Relaxed structures: amorphous SiO2/HfO2 with an oxide layer of 50% Ta and 50% Zr

Each slab has the added oxide between SiO2 below and HfO2 above. Learned potentials melted, quenched and relaxed it. DFT then relaxed only its middle, for up to 12 steps.

A slab (Hf24O114Si24Ta4Zr4), relaxed in r2SCAN:
170
Lattice="10.5 0 0 0 10.5 0 0 0 30" pbc="T T F"
O 8.882 0.385 5.235
O 0.942 1.291 5.328
O 6.196 0.616 5.547
O 3.593 0.827 5.462
O 0.524 9.231 5.457
O 0.556 6.672 5.689
Si 10.387 0.167 5.815
O 7.774 2.646 6.028
O 2.601 3.229 5.97
Si 7.65 1.052 6.08
Si 2.325 1.642 6.071
O 9.667 4.363 6.186
O 2.803 8.039 6.194
Si 1.197 8.036 6.31
Si 4.857 0.524 6.445
O 5.389 7.23 6.377
O 7.023 5.058 6.45
Si 8.195 3.984 6.807
O 4.294 5.002 6.782
Si 0.125 5.529 6.755
Si 5.708 5.776 7.038
Si 4.173 8.086 7.054
O 4.696 9.592 7.147
Si 2.924 4.26 7.185
O 10.269 0.291 7.425
O 1.544 5.079 7.415
O 7.701 0.554 7.632
O 2.305 1.253 7.674
O 4.858 1.587 7.703
O 9.619 6.216 7.849
O 0.794 8.129 7.907
O 8.791 8.791 8.329
Si 8.999 10.402 8.335
O 8.339 3.732 8.403
O 3.883 7.493 8.548
Si 3.509 1.893 8.581
O 3.242 3.494 8.59
O 5.988 5.991 8.626
Si 9.894 7.629 8.586
Si 4.997 6.89 9.589
O 9.275 0.389 9.84
O 3.579 1.18 10.021
Si 8.268 3.651 10.013
O 9.932 7.337 10.16
O 7.586 2.252 10.518
O 9.789 3.722 10.537
O 5.837 7.958 10.481
O 1.258 2.077 10.631
O 1.786 4.677 10.557
O 4.106 5.991 10.578
O 7.321 4.719 10.824
Si 8.21 0.837 10.978
Si 0.774 3.554 11.125
O 7.062 10.227 11.053
Si 2.467 1.183 11.192
Si 2.684 5.807 11.33
O 1.712 7.104 11.386
Si 0.097 7.107 11.613
Si 6.107 9.069 11.655
O 1.899 10.261 11.782
O 4.696 9.745 12.085
O 9.098 0.994 12.341
O 10.036 5.785 12.356
O 10.172 8.357 12.544
O 3.146 1.656 12.607
O 0.98 3.505 12.738
Ta 6.783 4.455 12.652
O 3.085 5.321 12.796
O 5.235 3.569 12.986
O 6.849 8.497 12.973
Zr 0.037 10.155 13.055
O 8.246 3.512 13.31
Ta 3.329 10.048 13.383
O 6.6 6.051 13.533
Zr 3.173 3.532 13.59
O 3.13 8.189 13.675
Ta 10.191 4.739 14.02
O 6.712 1.192 14.225
Si 6.678 7.539 14.298
O 1.6 10.227 14.405
Hf 8.553 1.744 14.475
O 9.574 0.009 14.719
O 4.315 0.322 14.748
O 1.102 5.552 14.792
O 10.331 2.937 14.944
O 5.243 7.823 14.963
O 8.881 5.411 15.083
Si 3.661 7.557 15.105
O 2.824 3.449 15.43
O 7.781 7.582 15.422
Si 5.743 0.797 15.471
O 3.472 6.079 15.642
O 2.877 8.562 16.165
O 6.367 10.026 16.22
O 8.296 2.548 16.299
Hf 0.916 9.655 16.359
O 5.589 2.065 16.45
O 10.374 8.029 16.482
Zr 2.034 4.987 16.6
Hf 8.979 6.633 16.783
O 0.224 0.988 16.921
Ta 10.274 2.81 16.97
O 10.445 4.814 16.973
Hf 6.825 2.846 17.824
O 1.537 3.159 17.887
O 7.646 4.939 18.003
O 5.183 7.244 17.972
O 2.177 6.381 18.137
O 7.927 7.947 18.096
Hf 6.541 9.525 18.12
Hf 3.448 8.292 18.179
O 1.745 9.576 18.215
O 7.314 0.919 18.352
O 5.266 3.992 18.429
O 4.669 9.772 18.509
O 9.242 2.815 18.63
Zr 5.859 5.733 18.97
O 9.813 6.348 19.059
O 9.735 9.859 19.335
Hf 8.733 1.058 19.836
Hf 8.879 4.593 19.799
Hf 1.751 2.838 19.915
Hf 8.959 8.063 19.898
Hf 1.402 6.242 20.002
O 2.776 1.041 20.102
O 2.891 4.56 20.092
O 2.971 7.945 20.083
Hf 1.221 10.008 20.11
O 7.381 2.91 20.17
O 7.32 9.628 20.191
O 0.258 1.383 20.291
O 0.338 4.402 20.315
O 7.447 6.216 20.258
O 0.45 8.042 20.541
O 4.962 6.214 21.091
O 4.85 2.754 21.391
O 4.826 9.759 21.447
O 8.282 1.001 21.818
O 8.368 4.529 21.825
Hf 3.864 1.012 21.897
Hf 3.859 4.485 21.909
Hf 3.87 8.03 21.925
O 8.32 7.994 21.86
O 2.334 9.74 21.934
O 2.4 2.812 21.961
O 2.416 6.272 21.951
Hf 6.793 2.765 22.215
Hf 6.793 6.269 22.215
Hf 6.793 9.766 22.218
O 5.903 1.016 22.84
O 5.905 4.517 22.833
O 5.902 8.016 22.842
O 10.378 2.756 22.872
O 10.378 6.262 22.874
O 10.377 9.76 22.883
Hf 9.315 1.014 23.588
Hf 9.317 4.515 23.575
Hf 9.315 8.015 23.584
O 2.955 1.012 23.761
Hf 1.629 2.761 23.808
O 2.958 4.516 23.76
Hf 1.63 6.263 23.81
O 2.959 8.015 23.771
Hf 1.63 9.76 23.813
O 8.101 2.764 23.934
O 8.099 6.258 23.93
O 8.098 9.76 23.941
O 0.59 4.51 24.648
O 0.59 1.015 24.657
O 0.589 8.009 24.655

A slab (Hf24O114Si24Ta4Zr4), relaxed in r2SCAN:
170
Lattice="10.5 0 0 0 10.5 0 0 0 30" pbc="T T F"
O 8.595 2.858 5.47
O 0.786 3.398 5.646
O 10.207 0.818 5.734
O 5.875 2.416 5.791
O 2.65 5.409 5.809
O 3.262 2.797 5.945
O 3.583 8.041 6.018
O 1.741 9.798 6.01
Si 10.053 2.413 6.072
O 4.184 0.282 6.23
Si 2.167 3.931 6.349
Si 7.246 3.088 6.371
O 9.866 8.601 6.428
Si 4.482 1.883 6.475
Si 0.245 10.005 6.544
O 5.073 6.066 6.582
Si 3.532 6.531 6.622
O 7.477 7.368 6.62
Si 3.209 9.513 6.606
O 7.181 4.684 6.654
Si 6.567 6.095 7.157
Si 8.673 8.107 7.452
O 10.048 2.59 7.682
O 7.49 2.323 7.78
O 2.063 4.099 7.984
O 4.572 2.184 8.065
O 2.935 6.519 8.143
O 0.291 10.341 8.135
O 3.147 9.309 8.208
O 8.343 9.506 8.247
Si 8.811 2.454 8.702
O 8.938 7.068 8.722
O 6.499 6.269 8.778
Si 2.335 5.307 9.055
Si 9.527 10.202 9.144
O 4.898 0.018 9.511
O 9.032 1.141 9.512
Si 5.153 1.602 9.483
Si 3.456 9.802 9.684
Si 7.699 6.812 9.809
O 8.482 3.482 9.936
O 1.058 5.905 9.858
O 6.592 1.81 10.156
O 2.202 0.17 10.266
O 3.156 4.544 10.253
O 4.162 2.193 10.556
O 7.211 8.184 10.61
O 9.854 9.73 10.612
O 3.774 8.688 10.836
Si 7.584 2.696 11.101
O 8.127 5.878 11.053
Si 3.251 3.268 11.258
Si 0.918 6.218 11.456
O 1.946 2.394 11.675
Si 1.933 0.765 11.774
O 10.312 7.342 11.808
Si 9.453 0.278 11.851
O 8.626 1.721 11.914
O 6.59 3.598 12.035
O 2.425 6.533 11.983
Si 7.252 8.705 12.153
Si 4.12 9.243 12.32
O 0.469 0.472 12.433
O 0.236 5.033 12.371
O 5.759 9.368 12.541
O 8.371 9.799 12.536
O 3.181 0.044 12.619
O 3.982 3.615 12.644
O 5.056 5.86 12.61
Ta 9.047 6.101 12.777
Si 5.435 4.273 12.985
Si 3.61 6.482 13.062
O 7.534 7.521 13.252
O 3.888 8.071 13.44
O 8.37 4.606 13.675
O 3.051 5.729 14.376
O 9.995 6.598 14.517
O 5.635 4.157 14.585
O 7.025 10.375 14.663
O 9.099 1.694 15.044
Zr 5.853 8.714 14.983
Zr 1.145 5.488 15.288
Hf 8.731 3.661 15.411
O 0.158 3.878 15.502
O 4.54 10.1 15.499
O 9.788 9.225 15.643
Ta 8.504 0.075 15.719
O 5.199 6.968 15.717
Zr 4.557 5.191 16.033
Zr 9.215 7.36 16.305
O 7.326 8.571 16.436
O 8.111 5.529 16.538
O 2.621 5.105 16.799
O 2.595 1.712 16.902
O 0.429 6.38 16.92
O 7.752 2.93 16.991
Ta 3.861 0.288 17.104
O 2.608 9.404 17.326
O 8.051 0.348 17.554
O 5.265 1.725 17.808
O 5.289 4.914 17.855
O 8.728 7.497 18.306
O 5.129 9.729 18.269
Hf 7.217 5.643 18.378
Ta 7.005 2.077 18.473
O 0.418 3.854 18.513
Hf 1.693 2.175 18.634
Hf 1.722 5.539 18.619
Hf 7.142 9.125 18.61
O 0.46 0.409 18.704
O 6.167 7.312 18.736
O 1.017 7.508 19.009
Hf 1.857 9.377 19.17
O 3.062 0.742 19.258
O 2.898 3.638 19.286
O 6.792 3.789 19.314
O 3.411 6.103 19.515
O 6.888 0.481 19.627
O 8.752 2.204 19.675
Hf 4.769 4.066 19.937
O 8.665 5.553 19.882
Hf 9.828 7.393 20.105
O 8.646 9.159 20.067
Hf 4.852 0.244 20.161
Hf 9.629 0.433 20.218
Hf 9.81 3.882 20.212
Hf 4.723 7.411 20.209
O 3.42 8.986 20.316
O 5.299 2.204 20.613
O 0.613 5.553 20.598
O 0.602 2.163 20.662
O 5.751 5.671 20.711
O 5.958 9.036 20.703
O 0.504 9.249 20.738
O 4.626 0.391 22.309
O 9.877 0.397 22.303
O 4.622 3.894 22.307
O 9.871 3.896 22.304
O 4.625 7.395 22.31
O 9.874 7.388 22.307
O 1.902 0.39 22.505
O 7.154 0.391 22.496
O 1.9 3.891 22.51
O 7.15 3.891 22.497
O 1.902 7.385 22.508
O 7.151 7.392 22.498
Hf 0.787 2.14 22.791
Hf 6.036 2.14 22.788
Hf 0.785 5.638 22.797
Hf 6.035 5.641 22.787
Hf 0.789 9.138 22.79
Hf 6.035 9.141 22.791
Hf 3.373 0.388 23.895
Hf 8.623 0.391 23.887
Hf 3.374 3.889 23.896
Hf 8.62 3.89 23.888
Hf 3.373 7.387 23.897
Hf 8.621 7.39 23.889
O 2.225 2.139 24.321
O 4.666 2.14 24.261
O 7.473 2.141 24.314
O 9.914 2.143 24.259
O 2.226 5.638 24.327
O 4.669 5.641 24.264
O 7.474 5.641 24.312
O 9.915 5.64 24.268
O 2.224 9.137 24.32
O 4.667 9.143 24.266
O 7.474 9.141 24.315
O 9.915 9.144 24.257

A slab (Hf24O114Si24Ta4Zr4), relaxed in r2SCAN:
170
Lattice="10.5 0 0 0 10.5 0 0 0 29" pbc="T T F"
O 2.804 2.815 5.048
O 8.186 3.61 5.029
O 5.684 2.677 5.196
O 4.209 0.537 5.259
O 9.304 6.249 5.286
O 7.726 0.898 5.413
O 0.268 4.088 5.369
O 0.856 7.983 5.471
Si 4.201 2.12 5.621
Si 7.235 2.443 5.704
Si 9.264 4.665 5.703
O 8.827 8.846 5.712
O 6.186 9.282 5.692
O 3.549 8.567 5.779
Si 1.425 3.113 5.94
Si 9.853 7.605 6.022
Si 4.667 9.713 6.08
Si 7.643 9.903 6.105
O 0.707 1.694 6.334
Si 2.077 8.446 6.454
O 1.689 9.894 7.059
O 4.124 2.274 7.227
O 7.365 2.613 7.326
O 1.978 3.761 7.325
O 8.797 4.752 7.257
Si 0.971 0.713 7.616
O 10.065 7.369 7.648
O 2.145 7.383 7.687
O 4.688 10.034 7.668
O 7.71 10.076 7.715
O 5.787 7.529 7.926
Si 2.926 2.761 8.194
Si 7.881 3.848 8.244
O 10.11 0.345 8.379
Si 5.375 8.85 8.539
O 1.993 1.491 8.624
Si 0.854 7.152 8.652
O 6.664 4.683 8.94
Si 8.653 10.444 8.957
O 8.927 3.497 9.431
O 1.11 5.738 9.421
O 3.594 3.24 9.564
O 7.953 1.103 9.836
O 0.789 8.229 9.867
O 8.575 9.131 9.911
O 5.364 9.223 10.097
Si 6.412 5.241 10.457
O 5.877 6.744 10.655
Si 8.989 3.955 10.986
Si 1.267 5.309 10.983
Si 3.866 3.596 11.117
O 5.285 4.345 11.169
O 7.846 5.087 11.223
O 10.46 4.466 11.347
Si 5.635 8.174 11.338
Si 7.908 1.328 11.448
O 2.585 4.535 11.47
Si 0.62 8.078 11.473
Si 8.473 9.054 11.533
O 6.385 1.424 11.911
O 8.7 2.648 11.88
O 1.239 6.643 11.943
O 9.578 7.982 11.948
O 8.68 0.056 12.099
O 7.034 8.593 12.107
O 4.02 2.432 12.243
O 1.22 9.374 12.161
O 4.626 8.395 12.533
O 1.177 1.337 13.129
Si 5.316 1.835 13.071
Si 1.093 10.269 13.499
O 5 0.489 13.905
O 10.116 3.906 13.991
O 5.978 2.972 14.059
Zr 5.559 9.073 14.25
O 10.147 10.133 14.331
Zr 0.404 5.626 14.544
O 9.257 6.762 14.535
O 2.295 9.838 14.456
Zr 0.701 2.446 14.679
O 2.234 6.587 14.774
O 5.118 7.111 14.854
O 7.423 9.491 15.061
O 1.892 4.011 15.18
O 7.801 1.614 15.734
Ta 8.944 10.323 15.816
Ta 6.693 3.065 15.859
Ta 3.631 6.928 15.946
O 2.453 1.671 15.951
O 7.45 4.8 15.957
O 4.583 9.124 16.124
O 10.299 1.43 16.191
O 3.965 5.075 16.306
Hf 8.485 6.53 16.291
Hf 2.843 10.186 16.313
O 4.935 2.352 16.388
O 10.195 5.387 16.425
O 9.567 8.655 16.538
Ta 3.147 3.38 16.564
O 2.138 8.333 16.633
O 1.538 3.493 17.833
O 7.013 7.318 17.823
O 8.992 0.197 17.931
Hf 0.601 8.274 17.918
O 1.291 10.337 17.892
O 6.772 3.091 18.01
O 4.092 7.135 17.968
O 1.554 6.453 18.108
O 6.422 10.42 18.136
Hf 0.015 1.528 18.248
O 3.893 10.464 18.184
O 9.49 3.289 18.273
O 9.518 6.821 18.27
O 3.933 3.237 18.363
Hf 5.39 8.659 18.375
Hf 0.075 5.028 18.472
Zr 5.301 1.643 18.564
Hf 8.014 3.162 19.635
Hf 2.869 6.773 19.647
Hf 8.048 7.138 19.646
O 1.449 1.598 19.749
O 1.552 8.522 19.707
Hf 2.564 10.338 19.716
Hf 7.852 10.369 19.656
Hf 2.573 3.391 19.796
O 8.798 5.105 20.006
O 6.675 8.638 19.97
O 9.26 1.533 20.096
O 6.712 1.591 20.059
O 1.276 4.941 20.076
O 4.053 8.598 20.096
O 9.221 8.706 20.078
O 3.977 1.542 20.21
O 3.903 5.107 20.202
O 2.803 3.339 21.811
O 8.054 3.347 21.814
O 2.808 6.845 21.81
O 8.056 6.843 21.816
O 8.058 10.343 21.815
O 2.807 10.35 21.815
O 0.082 3.344 22.011
O 5.332 3.342 22.008
O 0.084 6.842 22.004
O 5.334 6.845 22.012
O 0.084 10.343 22.012
O 5.336 10.344 22.006
Hf 4.217 1.592 22.299
Hf 9.47 1.593 22.299
Hf 4.221 5.093 22.294
Hf 9.468 5.093 22.299
Hf 4.222 8.595 22.296
Hf 9.47 8.592 22.299
Hf 1.555 3.342 23.398
Hf 6.803 3.342 23.398
Hf 1.556 6.842 23.394
Hf 6.806 6.843 23.402
Hf 1.556 10.343 23.4
Hf 6.805 10.343 23.398
O 0.407 1.594 23.826
O 2.849 1.595 23.774
O 5.656 1.593 23.825
O 8.097 1.596 23.77
O 0.409 5.096 23.824
O 2.85 5.092 23.764
O 5.658 5.093 23.823
O 8.099 5.095 23.774
O 0.409 8.59 23.825
O 2.85 8.595 23.766
O 5.659 8.597 23.826
O 8.1 8.593 23.772

A slab (Hf24O114Si24Ta4Zr4), relaxed in r2SCAN:
170
Lattice="10.5 0 0 0 10.5 0 0 0 29" pbc="T T F"
O 7.322 1.73 5.01
O 6.641 9.567 5.089
O 9.236 10.458 5.118
O 0.609 8.67 5.235
O 7.77 4.581 5.327
O 7.495 7.1 5.276
O 1.306 0.767 5.478
O 10.034 6.24 5.541
Si 7.697 0.242 5.562
O 2.22 6.694 5.735
O 4.83 7.526 5.677
Si 6.352 8.117 5.822
Si 0.179 10.134 5.773
O 3.028 2.708 5.949
Si 7.357 3.101 5.916
Si 8.454 5.959 5.918
O 4.219 4.967 6.038
Si 0.727 7.261 6.035
Si 3.73 6.478 6.302
O 5.844 3.1 6.534
Si 1.938 1.7 6.65
Si 4.263 3.494 6.705
O 8.655 2.882 6.845
O 7.672 0.173 7.196
O 6.643 8.289 7.404
O 0.143 10.117 7.403
O 0.671 2.4 7.451
O 8.443 6.073 7.551
O 0.541 7.594 7.636
O 2.887 0.908 7.737
O 3.634 6.554 7.899
Si 9.725 2.888 8.032
Si 7.491 9.409 8.205
O 3.903 3.24 8.297
Si 0.024 8.908 8.484
O 8.895 8.705 8.563
O 10.012 4.357 8.667
Si 3.588 1.786 8.972
Si 9.069 5.628 8.966
O 9.05 1.901 9.107
O 4.809 0.879 9.485
Si 3.632 6.656 9.506
O 6.891 9.903 9.589
O 7.825 5.271 9.922
O 10.077 6.484 9.913
O 2.105 6.883 9.96
O 4.369 7.999 10.035
O 0.365 9.256 10.027
O 2.843 2.226 10.342
O 4.266 5.422 10.376
Si 5.889 0.243 10.499
O 1.364 4.502 10.606
Si 9.343 1.929 10.688
Si 0.948 6.057 10.675
O 0.418 2.082 10.847
Si 1.666 3.013 11.123
O 9.073 0.451 11.261
O 6.573 1.43 11.369
O 8.632 3.2 11.355
Si 7.88 4.634 11.415
Si 10.065 9.665 11.428
Si 4.624 8.255 11.624
O 5.355 9.696 11.621
O 6.33 4.473 11.795
Si 4.977 5.343 11.866
O 0.808 6.46 12.246
O 5.354 6.912 12.216
O 9.11 8.655 12.268
O 0.807 10.049 12.392
O 8.704 5.54 12.48
O 3.358 8.471 12.597
O 1.916 3.055 12.718
Si 6.551 1.533 13.002
O 4.059 4.559 12.954
O 5.033 1.981 13.34
Zr 2.255 9.742 13.588
O 6.945 0.132 13.656
O 7.465 2.7 13.676
Ta 10.172 6.04 13.715
Ta 3.481 2.876 13.808
Zr 8.25 9.212 14.047
O 2.769 1.005 14.153
O 9.564 4.444 14.658
O 6.443 5.166 14.674
O 9.551 7.485 14.719
O 9.53 0.029 14.809
O 1.103 6.053 15
Ta 7.84 3.921 15.065
O 6.878 8.12 15.134
O 1.53 9.134 15.418
O 3.508 3.16 15.632
Hf 6.262 6.556 16.065
Hf 0.354 0.183 16.227
Hf 0.617 7.467 16.302
O 0.93 2.131 16.419
O 8.027 2.589 16.371
O 4.289 6.018 16.467
O 7.729 5.281 16.74
O 9.864 9.002 16.965
Zr 2.61 2.427 17.301
O 1.997 0.23 17.787
O 2.07 4.409 17.822
O 2.13 7.553 17.802
O 10.199 6.786 18.012
O 4.575 0.305 18.071
O 9.958 0.606 18.125
Ta 3.533 5.696 18.145
O 7.517 7.574 18.092
Zr 8.801 2.348 18.173
O 4.539 4.052 18.173
O 9.936 4.067 18.203
O 4.699 7.652 18.198
O 7.469 0.714 18.505
Hf 3.359 9.246 18.457
Hf 8.53 9.414 18.515
Hf 8.562 5.629 18.561
O 7.509 3.585 19.008
O 1.928 2.318 19.395
Hf 5.794 0.447 19.619
Hf 0.846 0.59 19.646
Hf 0.843 4.097 19.625
Hf 5.778 4.088 19.739
Hf 0.807 7.421 19.65
Hf 6.05 7.564 19.686
O 2.001 5.836 19.807
O 7.065 5.826 19.913
O 1.887 9.239 19.869
O 4.558 5.826 20.002
O 9.842 9.176 20.014
O 7.072 9.267 19.968
O 9.962 2.22 20.142
O 5.008 2.245 20.181
O 9.919 5.756 20.217
O 4.553 9.285 20.165
O 0.565 0.511 21.808
O 5.814 0.511 21.798
O 0.564 4.009 21.805
O 5.812 4.014 21.798
O 0.565 7.515 21.804
O 5.813 7.51 21.796
O 3.286 0.515 21.991
O 8.539 0.512 21.998
O 3.283 4.012 21.99
O 8.537 4.013 21.998
O 3.287 7.512 21.998
O 8.536 7.515 21.992
Hf 4.403 2.264 22.277
Hf 9.654 2.263 22.29
Hf 4.4 5.761 22.279
Hf 9.65 5.765 22.283
Hf 4.403 9.264 22.277
Hf 9.655 9.262 22.288
Hf 1.821 0.511 23.389
Hf 7.066 0.51 23.384
Hf 1.816 4.01 23.387
Hf 7.064 4.012 23.384
Hf 1.816 7.512 23.388
Hf 7.064 7.511 23.383
O 0.522 2.263 23.765
O 2.966 2.262 23.807
O 5.77 2.265 23.751
O 8.211 2.262 23.811
O 0.519 5.766 23.756
O 2.961 5.758 23.808
O 5.766 5.763 23.755
O 8.209 5.765 23.807
O 0.524 9.261 23.763
O 2.967 9.265 23.807
O 5.771 9.263 23.752
O 8.213 9.26 23.811

A slab (Hf24O114Si24Ta4Zr4), relaxed in r2SCAN:
170
Lattice="10.5 0 0 0 10.5 0 0 0 30" pbc="T T F"
O 9.89 1.242 5.439
O 2.17 0.05 5.479
O 4.675 0.869 5.504
O 7.197 1.579 5.681
O 4.207 8.718 5.841
O 5.341 3.475 5.96
Si 0.76 0.581 6.132
Si 3.661 10.243 6.109
Si 5.706 1.906 6.224
O 4.379 6.017 6.218
O 2.787 3.875 6.321
Si 8.631 1.666 6.432
Si 4.265 4.461 6.673
Si 4.683 7.5 6.831
O 0.191 9.733 6.838
O 8.65 3.185 7.021
O 0.354 4.46 6.989
O 1.183 1.843 7.057
O 6.298 7.531 7.093
Si 1.56 3.396 7.268
O 8.454 5.859 7.396
Si 9.352 4.511 7.625
O 8.646 0.603 7.674
O 3.704 10.429 7.734
O 5.608 1.663 7.841
Si 7.62 7.162 7.98
O 8.622 8.437 7.977
Si 9.533 9.768 7.981
O 3.813 7.754 8.187
O 4.452 4.374 8.298
Si 4.726 0.668 8.764
O 2.054 3.38 8.814
O 9.582 4.357 9.221
Si 3.241 4.305 9.378
O 2.572 5.753 9.379
O 7.479 6.482 9.464
Si 3.023 7.278 9.502
O 10.192 10.068 9.454
O 5.725 10.215 9.617
O 1.595 7.978 9.763
O 3.795 1.397 9.885
Si 8.746 5.57 10.078
O 9.848 6.709 10.37
O 3.718 3.91 10.846
O 3.886 7.527 10.82
Si 0.628 7.45 10.978
Si 0.186 10.261 10.992
O 1.667 0.465 11.134
Si 5.808 9.903 11.218
Si 3.216 0.869 11.303
O 8.165 4.821 11.348
O 6.18 8.365 11.432
O 0.279 8.825 11.716
O 5.636 5.69 11.817
Si 5.12 7.2 11.805
O 4.312 10.276 11.832
O 9.566 0.506 11.904
O 6.976 0.21 11.984
O 1.272 6.484 12.094
Si 3.289 3.694 12.377
O 3.347 2.005 12.531
O 1.713 4.009 12.562
Si 8.352 10.376 12.802
Si 8.255 4.651 12.936
Si 0.896 5.292 13.121
O 8.029 3.089 13.281
O 9.793 5.115 13.285
O 8.556 8.852 13.288
O 4.295 4.348 13.436
O 4.792 7.192 13.411
Si 5.423 5.625 13.589
O 7.106 5.419 13.799
O 8.244 0.655 14.248
O 5.65 2.065 14.481
O 1.491 5.583 14.594
Hf 3.734 1.435 14.721
Ta 7.437 2.219 14.865
O 0.831 8.081 14.986
Zr 9.338 8.235 15.038
O 2.78 10.285 15.1
O 2.456 2.772 15.17
O 5.201 5.712 15.336
O 8.352 3.474 15.945
O 9.6 6.331 15.888
O 9.987 10.09 15.887
Ta 1.19 6.401 16.249
O 2.917 7.494 16.388
Zr 1.413 9.722 16.405
O 7.952 8.574 16.476
O 4.196 1.665 16.747
O 7.046 1.243 16.759
Ta 4.356 6.393 16.814
O 3.012 4.991 16.95
Hf 2.609 2.942 17.118
O 1.289 1.268 17.23
O 0.529 4.794 17.219
Hf 8.803 4.931 17.181
Zr 8.419 10.231 17.264
O 0.584 7.992 17.366
O 5.402 7.966 17.387
O 6.896 5.164 17.798
Zr 5.582 1.305 18.295
O 9.387 3.523 18.735
O 9.797 10.069 18.727
O 4.282 3.075 18.805
O 6.886 10.121 18.787
O 4.491 6.122 18.884
O 9.559 6.252 18.887
O 1.784 9.861 18.914
O 4.413 10.163 18.869
O 1.641 3.005 19.035
O 1.698 6.481 19.09
Ta 5.751 8.614 19.084
Hf 0.62 1.097 19.207
Hf 5.827 4.503 19.339
O 6.779 2.569 19.415
Hf 0.593 4.773 19.356
Hf 0.581 8.229 19.386
O 7.072 7.541 19.802
Hf 8.488 3.057 20.486
Hf 3.185 6.417 20.52
Hf 3.205 10.024 20.53
Hf 3.176 2.909 20.595
O 7.295 4.811 20.65
Hf 8.522 6.485 20.58
O 1.994 1.168 20.706
O 9.807 1.571 20.739
O 4.658 8.311 20.739
O 2.08 4.714 20.813
O 2.132 8.23 20.791
O 9.845 8.007 20.949
O 4.507 1.278 20.964
O 4.574 4.675 21.006
O 9.835 4.705 21.003
O 3.42 2.983 22.64
O 8.671 2.977 22.636
O 3.413 6.492 22.644
O 8.665 6.487 22.637
O 3.411 9.99 22.641
O 8.662 9.987 22.635
O 0.699 2.984 22.829
O 5.948 2.985 22.828
O 0.691 6.486 22.836
O 5.94 6.487 22.838
O 0.689 9.988 22.835
O 5.939 9.986 22.837
Hf 4.827 1.237 23.124
Hf 10.077 1.236 23.121
Hf 4.831 4.734 23.125
Hf 10.082 4.732 23.119
Hf 4.824 8.238 23.129
Hf 10.076 8.237 23.122
Hf 2.164 2.984 24.223
Hf 7.415 2.982 24.22
Hf 2.162 6.487 24.226
Hf 7.415 6.484 24.222
Hf 2.16 9.988 24.226
Hf 7.412 9.985 24.222
O 3.455 1.237 24.598
O 6.265 1.238 24.649
O 8.705 1.231 24.595
O 1.018 4.734 24.649
O 3.459 4.735 24.594
O 6.271 4.733 24.649
O 8.71 4.731 24.588
O 1.013 8.237 24.649
O 3.454 8.242 24.602
O 8.706 8.237 24.592
O 1.013 1.24 24.65
O 6.266 8.236 24.652
